Relaxed structures from a DFT study of these cases:
- Pd (Fm-3m)
- pseudomorphic Pd on monolayer MoS2

They can include metastable forms and reference structures, such as a clean host or a free molecule. Learned potentials proposed many of the starting structures, and made any amorphous part.

Whole layers (MoPdS2), relaxed in r2SCAN+rVV10:
4
Lattice="3.1724 0 0 1.5862 2.7474 0 0 0 25.1" pbc="T T F"
S 1.586 0.916 1.922
Mo 0 0 3.466
S 1.586 0.916 5.072
Pd 3.172 1.832 6.817

Whole layers (MoPdS2), relaxed in r2SCAN+rVV10:
4
Lattice="3.1724 0 0 1.5862 2.7474 0 0 0 25.1" pbc="T T F"
S 1.586 0.916 2.031
Mo 0 0 3.586
S 1.586 0.916 5.146
Pd 1.586 0.916 7.375

Whole layers (MoPdS2), relaxed in r2SCAN+rVV10:
4
Lattice="3.1724 0 0 1.5862 2.7474 0 0 0 25.1" pbc="T T F"
S 1.388 0.801 2.033
Mo 4.56 2.633 3.581
S 1.388 0.801 5.172
Pd 4.561 2.633 6.752

Whole layers (MoPdS2), relaxed in PBEsol:
4
Lattice="3.1408 0 0 1.5704 2.72 0 0 0 24.85" pbc="T T F"
S 1.57 0.907 1.935
Mo 0 0 3.487
S 1.57 0.907 5.077
Pd 0 0 6.625

Whole layers (MoPdS2), relaxed in rev-vdW-DF2:
4
Lattice="3.1701 0 0 1.585 2.7454 0 0 0 25.0817" pbc="T T F"
S 1.585 0.915 1.943
Mo 0 0 3.504
S 1.585 0.915 5.105
Pd 0 0 6.726

Whole layers (MoPd2S2, net moment 0.4 μB), relaxed in r2SCAN+rVV10:
5
Lattice="3.1724 0 0 1.5862 2.7474 0 0 0 25.1" pbc="T T F"
S 1.586 0.916 1.93
Mo 0 0 3.482
S 1.586 0.916 5.071
Pd 0 0 6.715
Pd 1.586 0.916 8.726

Whole layers (MoPd2S2), relaxed in r2SCAN+rVV10:
5
Lattice="3.1724 0 0 1.5862 2.7474 0 0 0 25.1" pbc="T T F"
S 1.427 0.824 2.004
Mo 4.599 2.655 3.554
S 1.427 0.824 5.143
Pd 4.601 2.656 6.744
Pd 3.015 1.741 8.678

Whole layers (MoPd2S2, net moment 0.8 μB), relaxed in r2SCAN+rVV10:
5
Lattice="3.1724 0 0 1.5862 2.7474 0 0 0 25.1" pbc="T T F"
S 1.586 0.916 1.992
Mo 0 0 3.546
S 1.586 0.916 5.114
Pd 1.586 0.916 7.442
Pd 3.172 1.832 9.378

Whole layers (MoPd2S2, net moment 0.8 μB), relaxed in r2SCAN+rVV10:
5
Lattice="3.1724 0 0 1.5862 2.7474 0 0 0 25.1" pbc="T T F"
S 1.431 0.827 2.035
Mo 4.604 2.658 3.59
S 1.431 0.826 5.157
Pd 1.418 0.819 7.47
Pd 4.598 2.655 9.42

Whole layers (MoPd2S2, net moment 0.6 μB), relaxed in r2SCAN+rVV10:
5
Lattice="3.1724 0 0 1.5862 2.7474 0 0 0 25.1" pbc="T T F"
S 1.586 0.916 1.889
Mo 0 0 3.431
S 1.586 0.916 5.043
Pd 3.172 1.832 6.894
Pd 0 0 8.797

Whole layers (MoPd2S2, net moment 0.8 μB), relaxed in r2SCAN+rVV10:
5
Lattice="3.1724 0 0 1.5862 2.7474 0 0 0 25.1" pbc="T T F"
S 1.586 0.916 1.791
Mo 0 0 3.339
S 1.586 0.916 4.935
Pd 3.172 1.832 7.055
Pd 1.586 0.916 8.933

Whole layers (MoPd2S2, net moment 0.5 μB), relaxed in r2SCAN+rVV10:
5
Lattice="3.1724 0 0 1.5862 2.7474 0 0 0 25.1" pbc="T T F"
S 1.407 0.812 1.918
Mo 4.58 2.644 3.467
S 1.38 0.797 5.061
Pd 3.765 2.174 6.929
Pd 0.765 0.441 8.879

Whole layers (MoPd2S2, net moment 0.8 μB), relaxed in PBEsol:
5
Lattice="3.1408 0 0 1.5704 2.72 0 0 0 24.85" pbc="T T F"
S 1.412 0.815 1.994
Mo 4.553 2.629 3.553
S 1.412 0.816 5.121
Pd 1.415 0.817 7.394
Pd 4.556 2.631 9.372

Whole layers (MoPd2S2, net moment 0.8 μB), relaxed in rev-vdW-DF2:
5
Lattice="3.1701 0 0 1.585 2.7454 0 0 0 25.0817" pbc="T T F"
S 1.426 0.823 2.008
Mo 4.596 2.653 3.576
S 1.426 0.823 5.154
Pd 1.427 0.824 7.471
Pd 4.599 2.655 9.47

Whole layers (MoPd3S2, net moment 1.1 μB), relaxed in r2SCAN+rVV10:
6
Lattice="3.1724 0 0 1.5862 2.7474 0 0 0 25.1" pbc="T T F"
S 1.447 0.838 2.05
Mo 4.62 2.669 3.604
S 1.447 0.838 5.17
Pd 1.401 0.806 7.478
Pd 4.583 2.644 9.437
Pd 1.411 0.813 11.314

Whole layers (MoPd3S2, net moment 1 μB), relaxed in r2SCAN+rVV10:
6
Lattice="3.1724 0 0 1.5862 2.7474 0 0 0 25.1" pbc="T T F"
S 1.586 0.916 1.91
Mo 0 0 3.459
S 1.586 0.916 5.05
Pd 0 0 6.76
Pd 3.172 1.832 8.728
Pd 0 0 10.613

Whole layers (MoPd3S2, net moment 0.9 μB), relaxed in r2SCAN+rVV10:
6
Lattice="3.1724 0 0 1.5862 2.7474 0 0 0 25.1" pbc="T T F"
S 1.455 0.84 1.925
Mo 4.627 2.672 3.475
S 1.455 0.84 5.066
Pd 4.626 2.671 6.827
Pd 3.039 1.755 8.768
Pd 1.453 0.839 10.659

Whole layers (MoPd3S2, net moment 1 μB), relaxed in r2SCAN+rVV10:
6
Lattice="3.1724 0 0 1.5862 2.7474 0 0 0 25.1" pbc="T T F"
S 1.456 0.841 1.9
Mo 4.629 2.672 3.449
S 1.436 0.829 5.042
Pd 3.785 2.185 6.97
Pd 0.67 0.387 8.928
Pd 3.858 2.227 10.804

Whole layers (MoPd3S2, net moment 0.9 μB), relaxed in r2SCAN+rVV10:
6
Lattice="3.1724 0 0 1.5862 2.7474 0 0 0 25.1" pbc="T T F"
S 1.586 0.916 1.843
Mo 0 0 3.389
S 1.586 0.916 4.989
Pd 3.172 1.832 6.957
Pd 0 0 8.873
Pd 1.586 0.916 10.76

Whole layers (MoPd3S2, net moment 1.1 μB), relaxed in r2SCAN+rVV10:
6
Lattice="3.1724 0 0 1.5862 2.7474 0 0 0 25.1" pbc="T T F"
S 1.586 0.916 1.863
Mo 0 0 3.407
S 1.586 0.916 5.013
Pd 3.172 1.832 6.919
Pd 0 0 8.863
Pd 3.172 1.832 10.745

Whole layers (MoPd3S2, net moment 0.9 μB), relaxed in r2SCAN+rVV10:
6
Lattice="3.1724 0 0 1.5862 2.7474 0 0 0 25.1" pbc="T T F"
S 1.343 0.775 1.87
Mo 4.516 2.608 3.42
S 1.325 0.765 5.01
Pd 3.645 2.105 6.987
Pd 0.541 0.313 8.919
Pd 2.111 1.219 10.805

Whole layers (MoPd3S2, net moment 0.9 μB), relaxed in r2SCAN+rVV10:
6
Lattice="3.1724 0 0 1.5862 2.7474 0 0 0 25.1" pbc="T T F"
S 1.586 0.916 1.849
Mo 0 0 3.401
S 1.586 0.916 4.992
Pd 0 0 6.854
Pd 1.586 0.916 8.815
Pd 3.172 1.832 10.698

Whole layers (MoPd3S2, net moment 1 μB), relaxed in r2SCAN+rVV10:
6
Lattice="3.1724 0 0 1.5862 2.7474 0 0 0 25.1" pbc="T T F"
S 1.586 0.916 1.881
Mo 0 0 3.433
S 1.586 0.916 5.027
Pd 0 0 6.803
Pd 1.586 0.916 8.799
Pd 0 0 10.666

Whole layers (MoPd3S2, net moment 1 μB), relaxed in r2SCAN+rVV10:
6
Lattice="3.1724 0 0 1.5862 2.7474 0 0 0 25.1" pbc="T T F"
S 0.923 0.533 1.67
Mo 4.096 2.365 3.224
S 0.923 0.533 4.79
Pd 0.927 0.535 7.107
Pd 2.514 1.451 9.067
Pd 4.1 2.367 10.951

Whole layers (MoPd3S2, net moment 1 μB), relaxed in r2SCAN+rVV10:
6
Lattice="3.1724 0 0 1.5862 2.7474 0 0 0 25.1" pbc="T T F"
S 1.586 0.916 1.851
Mo 0 0 3.397
S 1.586 0.916 5.001
Pd 3.172 1.832 6.974
Pd 1.586 0.916 8.928
Pd 3.172 1.832 10.796

Whole layers (MoPd3S2, net moment 0.9 μB), relaxed in r2SCAN+rVV10:
6
Lattice="3.1724 0 0 1.5862 2.7474 0 0 0 25.1" pbc="T T F"
S 1.586 0.916 1.835
Mo 0 0 3.382
S 1.586 0.916 4.981
Pd 3.172 1.832 7.004
Pd 1.586 0.916 8.932
Pd 0 0 10.812

Whole layers (MoPd3S2, net moment 1.1 μB), relaxed in r2SCAN+rVV10:
6
Lattice="3.1724 0 0 1.5862 2.7474 0 0 0 25.1" pbc="T T F"
S 2.245 1.296 1.723
Mo 0.659 0.38 3.278
S 2.245 1.296 4.843
Pd 2.251 1.3 7.165
Pd 0.661 0.381 9.127
Pd 3.836 2.215 11.011

Whole layers (MoPd3S2), relaxed in PBEsol:
6
Lattice="3.1408 0 0 1.5704 2.72 0 0 0 24.85" pbc="T T F"
S 0.915 0.528 1.626
Mo 4.055 2.341 3.183
S 0.915 0.528 4.753
Pd 0.917 0.53 7.056
Pd 2.488 1.436 9
Pd 4.059 2.343 10.88

Whole layers (MoPd3S2), relaxed in rev-vdW-DF2:
6
Lattice="3.1701 0 0 1.585 2.7454 0 0 0 25.0817" pbc="T T F"
S 0.922 0.532 1.634
Mo 4.092 2.363 3.201
S 0.922 0.532 4.78
Pd 0.927 0.535 7.126
Pd 2.512 1.45 9.088
Pd 4.097 2.365 10.992
